Relaxed structures: P3221 SiO2(10-10) on F-43m AlP(110)

4 cells of SiO2(10-10) on 5 of AlP(110), with [0001] along [001]; the film is strained by +1.5% and −0.9% in the plane and −0.2% along its normal. The learned potential PET-MAD placed the film on the substrate, for up to three pairs of terminations. DFT then relaxed up to 6 Å on each side of the interface, with the rest of the substrate held and the rest of the film rigid, and the same atoms of each slab alone.

The strained slab of P3221 SiO2(10-10) alone (120 O and 60 Si atoms), relaxed in r2SCAN+rVV10:
180
Lattice="0 5.4636 0 -19.3167 0 0 0 0 35.84" pbc="T T F"
O -7.644 0.696 7.317
O -17.428 0.651 7.399
O -10.713 5.313 7.939
O -1.06 5.342 7.937
O -12.97 1.849 8.026
O -3.31 1.871 8.048
O -17.975 3.258 8.032
O -8.331 3.251 8.022
Si -17.163 1.828 8.348
Si -7.47 1.84 8.321
O -15.538 2.469 8.469
O -5.876 2.529 8.517
Si -9.708 3.98 8.487
Si -0.033 4.019 8.472
Si -11.437 1.216 8.558
Si -1.765 1.249 8.563
O -10.681 2.638 8.588
O -1.016 2.675 8.572
Si -14.052 2.832 8.671
Si -4.38 2.87 8.684
O -13.702 4.177 9.473
O -4.018 4.223 9.464
O -7.62 1.223 9.907
O -18.994 4.59 9.923
O -9.345 4.563 9.931
O -11.985 0.768 10.022
O -2.292 0.8 10.037
O -17.261 1.248 9.95
Si -12.918 5.09 10.67
Si -3.232 5.117 10.668
Si -17.808 5.363 10.676
Si -8.156 5.355 10.665
O -16.711 4.255 11.222
O -7.057 4.254 11.223
O -11.988 3.961 11.291
O -2.322 3.972 11.29
O -13.806 0.43 11.775
O -4.139 0.44 11.771
O -18.626 0.382 11.977
O -8.969 0.393 11.963
O -14.796 2.818 12.372
O -9.931 2.842 12.419
O -5.139 2.818 12.372
O -0.273 2.839 12.415
Si -16.269 3.499 12.599
Si -6.61 3.5 12.599
Si -11.386 3.446 12.679
Si -1.727 3.447 12.678
Si -18.653 1.638 12.936
Si -13.824 1.638 12.936
Si -8.995 1.638 12.936
Si -4.165 1.638 12.936
O -17.189 2.266 13.171
O -12.36 2.266 13.171
O -7.53 2.266 13.171
O -2.701 2.266 13.171
O -16.208 4.663 13.732
O -11.379 4.663 13.732
O -6.55 4.663 13.732
O -1.721 4.663 13.732
O -19.184 1.015 14.324
O -14.354 1.015 14.324
O -9.525 1.015 14.324
O -4.696 1.015 14.324
Si -15.281 5.283 14.896
Si -10.452 5.283 14.896
Si -5.622 5.283 14.896
Si -0.793 5.283 14.896
O -19.189 4.083 15.469
O -14.36 4.083 15.469
O -9.531 4.083 15.469
O -4.702 4.083 15.469
O -16.207 0.442 16.059
O -11.377 0.442 16.059
O -6.548 0.442 16.059
O -1.719 0.442 16.059
O -17.19 2.837 16.625
O -12.361 2.837 16.625
O -7.531 2.837 16.625
O -2.702 2.837 16.625
Si -18.654 3.465 16.858
Si -13.825 3.465 16.858
Si -8.996 3.465 16.858
Si -4.167 3.465 16.858
Si -16.238 1.638 17.148
Si -11.409 1.638 17.148
Si -6.58 1.638 17.148
Si -1.751 1.638 17.148
O -14.774 2.266 17.383
O -9.945 2.266 17.383
O -5.116 2.266 17.383
O -0.286 2.266 17.383
O -18.623 4.663 17.944
O -13.794 4.663 17.944
O -8.964 4.663 17.944
O -4.135 4.663 17.944
O -16.769 1.015 18.537
O -11.94 1.015 18.537
O -7.111 1.015 18.537
O -2.281 1.015 18.537
Si -17.695 5.283 19.108
Si -12.866 5.283 19.108
Si -8.037 5.283 19.108
Si -3.208 5.283 19.108
O -16.774 4.083 19.681
O -11.945 4.083 19.681
O -7.116 4.083 19.681
O -2.287 4.083 19.681
O -18.621 0.442 20.272
O -13.792 0.442 20.272
O -8.963 0.442 20.272
O -4.134 0.442 20.272
O -14.775 2.837 20.837
O -9.946 2.837 20.837
O -5.117 2.837 20.837
O -0.287 2.837 20.837
Si -16.24 3.465 21.07
Si -11.411 3.465 21.07
Si -6.582 3.465 21.07
Si -1.752 3.465 21.07
Si -18.653 1.638 21.361
Si -13.824 1.638 21.361
Si -8.995 1.638 21.361
Si -4.165 1.638 21.361
O -17.189 2.266 21.595
O -12.36 2.266 21.595
O -7.53 2.266 21.595
O -2.701 2.266 21.595
O -16.208 4.663 22.157
O -11.379 4.663 22.157
O -6.55 4.663 22.157
O -1.721 4.663 22.157
O -19.189 1.02 22.75
O -14.36 1.02 22.75
O -9.531 1.02 22.75
O -4.702 1.02 22.75
Si -15.289 5.291 23.32
Si -10.459 5.291 23.32
Si -5.63 5.291 23.32
Si -0.801 5.291 23.32
O -19.199 4.107 23.925
O -14.369 4.107 23.925
O -9.54 4.107 23.925
O -4.711 4.107 23.925
O -16.226 0.442 24.481
O -11.396 0.442 24.481
O -6.567 0.442 24.481
O -1.738 0.442 24.481
O -17.196 2.844 25.03
O -12.367 2.844 25.03
O -7.537 2.844 25.03
O -2.708 2.844 25.03
Si -18.663 3.457 25.295
Si -13.833 3.457 25.295
Si -9.004 3.457 25.295
Si -4.175 3.457 25.295
Si -16.258 1.643 25.561
Si -11.428 1.643 25.561
Si -6.599 1.643 25.561
Si -1.77 1.643 25.561
O -14.793 2.265 25.806
O -9.964 2.265 25.806
O -5.134 2.265 25.806
O -0.305 2.265 25.806
O -18.559 4.627 26.42
O -13.73 4.627 26.42
O -8.901 4.627 26.42
O -4.072 4.627 26.42
O -16.826 1.029 26.945
O -11.996 1.029 26.945
O -7.167 1.029 26.945
O -2.338 1.029 26.945
Si -17.444 5.112 27.487
Si -12.614 5.112 27.487
Si -7.785 5.112 27.487
Si -2.956 5.112 27.487
O -17.002 4.372 28.722
O -12.172 4.372 28.722
O -7.343 4.372 28.722
O -2.514 4.372 28.722

The interface (50 Al, 120 O, 50 P and 60 Si atoms), relaxed in r2SCAN+rVV10:
280
Lattice="0 5.4636 0 -19.3167 0 0 0 0 53.76" pbc="T T F"
P -15.458 1.223 7.22
P -11.595 1.223 7.22
P -7.732 1.223 7.22
P -3.868 1.223 7.22
P -0.005 1.223 7.22
Al -17.389 2.326 7.827
Al -13.526 2.326 7.827
Al -9.663 2.326 7.827
Al -5.799 2.326 7.827
Al -1.936 2.326 7.827
Al -15.454 0.003 9.242
Al -11.591 0.003 9.242
Al -7.728 0.003 9.242
Al -3.864 0.003 9.242
Al -0.001 0.003 9.242
P -17.387 4.099 9.337
P -13.524 4.099 9.337
P -9.66 4.099 9.337
P -5.797 4.099 9.337
P -1.934 4.099 9.337
P -15.453 1.342 11.235
P -11.59 1.342 11.235
P -7.727 1.342 11.235
P -3.863 1.342 11.235
P 0 1.342 11.235
Al -17.384 2.717 11.274
Al -13.52 2.717 11.274
Al -9.657 2.717 11.274
Al -5.794 2.717 11.274
Al -1.93 2.717 11.274
Al -15.453 0 13.182
Al -11.59 0 13.182
Al -7.727 0 13.182
Al -3.863 0 13.182
Al 0 0 13.182
P -17.385 4.098 13.182
P -13.522 4.098 13.182
P -9.658 4.098 13.182
P -5.795 4.098 13.182
P -1.932 4.098 13.182
P -15.453 1.366 15.113
P -11.59 1.366 15.113
P -7.727 1.366 15.113
P -3.863 1.366 15.113
P 0 1.366 15.113
Al -17.385 2.732 15.113
Al -13.522 2.732 15.113
Al -9.658 2.732 15.113
Al -5.795 2.732 15.113
Al -1.932 2.732 15.113
Al -15.453 0 17.045
Al -11.59 0 17.045
Al -7.727 0 17.045
Al -3.863 0 17.045
Al 0 0 17.045
P -17.385 4.098 17.045
P -13.522 4.098 17.045
P -9.658 4.098 17.045
P -5.795 4.098 17.045
P -1.932 4.098 17.045
P -15.453 1.366 18.977
P -11.59 1.366 18.977
P -7.727 1.366 18.977
P -3.863 1.366 18.977
P 0 1.366 18.977
Al -17.385 2.732 18.977
Al -13.522 2.732 18.977
Al -9.658 2.732 18.977
Al -5.795 2.732 18.977
Al -1.932 2.732 18.977
Al -11.582 0.032 20.945
Al -7.753 0.001 20.879
P -17.367 4.059 20.94
P -9.679 4.102 20.939
P -5.808 4.114 20.86
P -1.928 4.107 20.882
Al -19.287 5.427 20.896
Al -15.432 5.462 20.94
Al -3.892 5.45 20.866
P -13.507 4.079 20.969
P -7.733 1.444 22.709
Al -1.892 2.619 22.696
P -3.895 1.413 22.763
Al -5.85 2.839 22.839
P -19.313 1.243 22.886
P -15.442 1.33 22.912
P -11.524 1.367 22.909
Al -17.414 2.691 22.887
Al -13.489 2.729 22.955
Al -9.616 2.825 22.957
Al -4.026 5.146 24.272
Al -7.576 0.246 24.696
P -2.125 3.864 24.666
P -5.872 4.086 24.803
Al -0.401 0.019 24.913
Al -15.654 0.054 24.936
P -17.617 4.059 24.854
Al -11.537 0.11 24.955
P -13.508 4.106 24.956
P -9.421 4.177 24.99
O -7.562 1.574 25.831
O -1.145 1.199 25.987
O -16.026 1.396 26
O -11.757 1.5 25.991
Si -2.127 2.4 26.422
Si -16.93 2.629 26.501
Si -12.575 2.753 26.576
Si -8.214 2.849 26.555
O -3.51 1.805 27.098
O -16.101 3.779 27.293
O -11.627 3.875 27.293
O -7.134 3.777 27.377
O -18.069 2.031 27.505
O -1.527 3.458 27.473
O -13.545 2.158 27.742
O -9.135 2.194 27.736
O -4.924 5.217 28.062
O -19.241 5.247 28.329
O -9.563 5.121 28.354
O -14.31 5.189 28.436
Si -3.867 0.924 28.453
Si -6.379 4.632 28.521
Si -11.043 4.554 28.633
Si -18.214 0.965 28.722
Si -15.762 4.545 28.663
Si -1.337 4.53 28.652
O -2.472 0.192 28.836
O -7.213 0.523 28.839
Si -13.393 0.985 28.849
Si -8.753 0.999 28.763
O -16.789 0.272 29.026
O -11.905 0.402 29.027
O -4.387 1.798 29.735
O -15.771 3.431 29.82
O -11.006 3.464 29.818
O -6.202 3.682 29.831
O -18.76 1.715 30.034
O -1.334 3.635 29.981
O -9.106 1.582 30.217
O -13.842 1.603 30.256
Si -5.177 2.826 30.758
Si -14.747 2.78 30.873
Si -9.959 2.793 30.85
Si -0.281 2.815 30.863
O -18.562 3.912 31.424
O -8.972 3.939 31.42
O -4.129 3.878 31.427
O -13.789 3.953 31.419
O -15.626 2.095 32.015
O -10.797 2.095 32.015
O -5.968 2.095 32.015
O -1.139 2.095 32.015
O -16.609 5.164 32.58
O -11.78 5.164 32.58
O -6.951 5.164 32.58
O -2.122 5.164 32.58
Si -18.074 4.536 32.814
Si -13.245 4.536 32.814
Si -8.416 4.536 32.814
Si -3.586 4.536 32.814
Si -15.658 0.899 33.104
Si -10.829 0.899 33.104
Si -6 0.899 33.104
Si -1.17 0.899 33.104
O -19.023 0.271 33.338
O -14.194 0.271 33.338
O -9.364 0.271 33.338
O -4.535 0.271 33.338
O -18.042 3.337 33.9
O -13.213 3.337 33.9
O -8.384 3.337 33.9
O -3.555 3.337 33.9
O -16.189 1.522 34.492
O -11.359 1.522 34.492
O -6.53 1.522 34.492
O -1.701 1.522 34.492
Si -17.115 2.718 35.064
Si -12.286 2.718 35.064
Si -7.456 2.718 35.064
Si -2.627 2.718 35.064
O -16.194 3.918 35.636
O -11.365 3.918 35.636
O -6.535 3.918 35.636
O -1.706 3.918 35.636
O -18.041 2.095 36.227
O -13.211 2.095 36.227
O -8.382 2.095 36.227
O -3.553 2.095 36.227
O -19.024 5.164 36.792
O -14.194 5.164 36.792
O -9.365 5.164 36.792
O -4.536 5.164 36.792
Si -15.659 4.536 37.026
Si -10.83 4.536 37.026
Si -6.001 4.536 37.026
Si -1.172 4.536 37.026
Si -18.072 0.899 37.316
Si -13.243 0.899 37.316
Si -8.414 0.899 37.316
Si -3.585 0.899 37.316
O -16.608 0.271 37.551
O -11.779 0.271 37.551
O -6.95 0.271 37.551
O -2.12 0.271 37.551
O -15.628 3.337 38.112
O -10.798 3.337 38.112
O -5.969 3.337 38.112
O -1.14 3.337 38.112
O -18.603 1.522 38.704
O -13.774 1.522 38.704
O -8.945 1.522 38.704
O -4.115 1.522 38.704
Si -14.7 2.718 39.276
Si -9.871 2.718 39.276
Si -5.042 2.718 39.276
Si -0.213 2.718 39.276
O -18.608 3.918 39.849
O -13.779 3.918 39.849
O -8.95 3.918 39.849
O -4.121 3.918 39.849
O -15.626 2.095 40.44
O -10.797 2.095 40.44
O -5.968 2.095 40.44
O -1.139 2.095 40.44
O -16.609 5.164 41.004
O -11.78 5.164 41.004
O -6.951 5.164 41.004
O -2.122 5.164 41.004
Si -18.074 4.536 41.238
Si -13.245 4.536 41.238
Si -8.416 4.536 41.238
Si -3.586 4.536 41.238
Si -15.656 0.906 41.53
Si -10.827 0.906 41.53
Si -5.997 0.906 41.53
Si -1.168 0.906 41.53
O -19.024 0.266 41.781
O -14.194 0.266 41.781
O -9.365 0.266 41.781
O -4.536 0.266 41.781
O -18.075 3.313 42.308
O -13.245 3.313 42.308
O -8.416 3.313 42.308
O -3.587 3.313 42.308
O -16.154 1.586 42.904
O -11.324 1.586 42.904
O -6.495 1.586 42.904
O -1.666 1.586 42.904
Si -17.134 2.727 43.486
Si -12.305 2.727 43.486
Si -7.475 2.727 43.486
Si -2.646 2.727 43.486
O -16.446 3.999 44.168
O -11.617 3.999 44.168
O -6.788 3.999 44.168
O -1.958 3.999 44.168
O -18.047 1.952 44.6
O -13.218 1.952 44.6
O -8.389 1.952 44.6
O -3.559 1.952 44.6
O -14.959 0.173 45.405
O -10.129 0.173 45.405
O -5.3 0.173 45.405
O -0.471 0.173 45.405
Si -18.34 0.709 45.507
Si -13.511 0.709 45.507
Si -8.681 0.709 45.507
Si -3.852 0.709 45.507
Si -15.975 4.349 45.731
Si -11.145 4.349 45.731
Si -6.316 4.349 45.731
Si -1.487 4.349 45.731
O -17.275 5.314 46.263
O -12.445 5.314 46.263
O -7.616 5.314 46.263
O -2.787 5.314 46.263
O -15.47 3.163 46.553
O -10.641 3.163 46.553
O -5.812 3.163 46.553
O -0.983 3.163 46.553

The strained slab of P3221 SiO2(10-10) alone (120 O and 60 Si atoms), relaxed in r2SCAN+rVV10:
180
Lattice="0 5.4636 0 -19.3167 0 0 0 0 34.56" pbc="T T F"
O -11.371 1.563 7.106
O -1.734 1.579 7.085
O -15.82 1.333 7.595
O -6.147 1.33 7.612
Si -2.301 2.486 8.147
Si -11.951 2.479 8.154
Si -16.626 2.38 8.327
Si -6.961 2.378 8.334
O -16.225 3.907 8.606
O -11.399 3.923 8.595
O -6.565 3.908 8.607
O -1.741 3.925 8.595
O -17.961 2.056 9.183
O -13.126 2.095 9.198
O -8.3 2.054 9.183
O -3.466 2.097 9.2
O -19.024 5.142 9.769
O -9.366 5.142 9.77
O -14.181 5.155 9.78
O -4.521 5.155 9.782
Si -10.839 4.535 9.98
Si -1.181 4.534 9.981
Si -15.654 4.553 9.976
Si -5.994 4.553 9.977
Si -18.075 0.865 10.29
Si -13.234 0.891 10.28
Si -8.415 0.864 10.291
Si -3.574 0.892 10.281
O -11.764 0.274 10.53
O -2.105 0.274 10.532
O -16.606 0.255 10.56
O -6.947 0.254 10.563
O -15.621 3.321 11.046
O -5.962 3.32 11.045
O -10.806 3.324 11.061
O -1.147 3.323 11.061
O -18.61 1.52 11.66
O -13.771 1.524 11.662
O -8.952 1.52 11.66
O -4.111 1.524 11.664
Si -14.701 2.717 12.229
Si -9.875 2.718 12.231
Si -5.042 2.717 12.229
Si -0.216 2.717 12.231
O -18.61 3.916 12.804
O -13.784 3.919 12.806
O -8.951 3.916 12.804
O -4.126 3.919 12.806
O -15.623 2.091 13.397
O -10.794 2.091 13.397
O -5.964 2.091 13.397
O -1.135 2.091 13.397
O -16.606 5.16 13.962
O -11.777 5.16 13.962
O -6.947 5.16 13.962
O -2.118 5.16 13.962
Si -18.071 4.532 14.196
Si -13.242 4.532 14.196
Si -8.412 4.532 14.196
Si -3.583 4.532 14.196
Si -15.655 0.895 14.486
Si -10.825 0.895 14.486
Si -5.996 0.895 14.486
Si -1.167 0.895 14.486
O -19.019 0.267 14.72
O -14.19 0.267 14.72
O -9.361 0.267 14.72
O -4.532 0.267 14.72
O -18.039 3.334 15.282
O -13.21 3.334 15.282
O -8.38 3.334 15.282
O -3.551 3.334 15.282
O -16.185 1.519 15.874
O -11.356 1.519 15.874
O -6.527 1.519 15.874
O -1.698 1.519 15.874
Si -17.111 2.714 16.446
Si -12.282 2.714 16.446
Si -7.453 2.714 16.446
Si -2.624 2.714 16.446
O -16.191 3.914 17.018
O -11.361 3.914 17.018
O -6.532 3.914 17.018
O -1.703 3.914 17.018
O -18.037 2.091 17.609
O -13.208 2.091 17.609
O -8.379 2.091 17.609
O -3.55 2.091 17.609
O -19.02 5.16 18.174
O -14.191 5.16 18.174
O -9.362 5.16 18.174
O -4.533 5.16 18.174
Si -15.656 4.532 18.408
Si -10.827 4.532 18.408
Si -5.998 4.532 18.408
Si -1.169 4.532 18.408
Si -18.069 0.895 18.698
Si -13.24 0.895 18.698
Si -8.411 0.895 18.698
Si -3.582 0.895 18.698
O -16.605 0.267 18.933
O -11.776 0.267 18.933
O -6.946 0.267 18.933
O -2.117 0.267 18.933
O -15.624 3.334 19.494
O -10.795 3.334 19.494
O -5.966 3.334 19.494
O -1.137 3.334 19.494
O -18.6 1.519 20.086
O -13.771 1.519 20.086
O -8.941 1.519 20.086
O -4.112 1.519 20.086
Si -14.697 2.714 20.658
Si -9.868 2.714 20.658
Si -5.039 2.714 20.658
Si -0.209 2.714 20.658
O -18.605 3.914 21.23
O -13.776 3.914 21.23
O -8.947 3.914 21.23
O -4.118 3.914 21.23
O -15.623 2.091 21.821
O -10.794 2.091 21.821
O -5.964 2.091 21.821
O -1.135 2.091 21.821
O -16.606 5.16 22.386
O -11.777 5.16 22.386
O -6.947 5.16 22.386
O -2.118 5.16 22.386
Si -18.071 4.532 22.62
Si -13.242 4.532 22.62
Si -8.412 4.532 22.62
Si -3.583 4.532 22.62
Si -15.653 0.903 22.912
Si -10.823 0.903 22.912
Si -5.994 0.903 22.912
Si -1.165 0.903 22.912
O -19.02 0.262 23.163
O -14.191 0.262 23.163
O -9.362 0.262 23.163
O -4.533 0.262 23.163
O -18.071 3.31 23.69
O -13.242 3.31 23.69
O -8.413 3.31 23.69
O -3.584 3.31 23.69
O -16.15 1.583 24.286
O -11.321 1.583 24.286
O -6.492 1.583 24.286
O -1.663 1.583 24.286
Si -17.131 2.723 24.868
Si -12.301 2.723 24.868
Si -7.472 2.723 24.868
Si -2.643 2.723 24.868
O -16.443 3.996 25.55
O -11.614 3.996 25.55
O -6.784 3.996 25.55
O -1.955 3.996 25.55
O -18.044 1.948 25.982
O -13.214 1.948 25.982
O -8.385 1.948 25.982
O -3.556 1.948 25.982
O -14.955 0.17 26.787
O -10.126 0.17 26.787
O -5.297 0.17 26.787
O -0.468 0.17 26.787
Si -18.336 0.705 26.889
Si -13.507 0.705 26.889
Si -8.678 0.705 26.889
Si -3.849 0.705 26.889
Si -15.971 4.346 27.113
Si -11.142 4.346 27.113
Si -6.313 4.346 27.113
Si -1.484 4.346 27.113
O -17.271 5.311 27.645
O -12.442 5.311 27.645
O -7.613 5.311 27.645
O -2.784 5.311 27.645
O -15.467 3.159 27.935
O -10.638 3.159 27.935
O -5.808 3.159 27.935
O -0.979 3.159 27.935
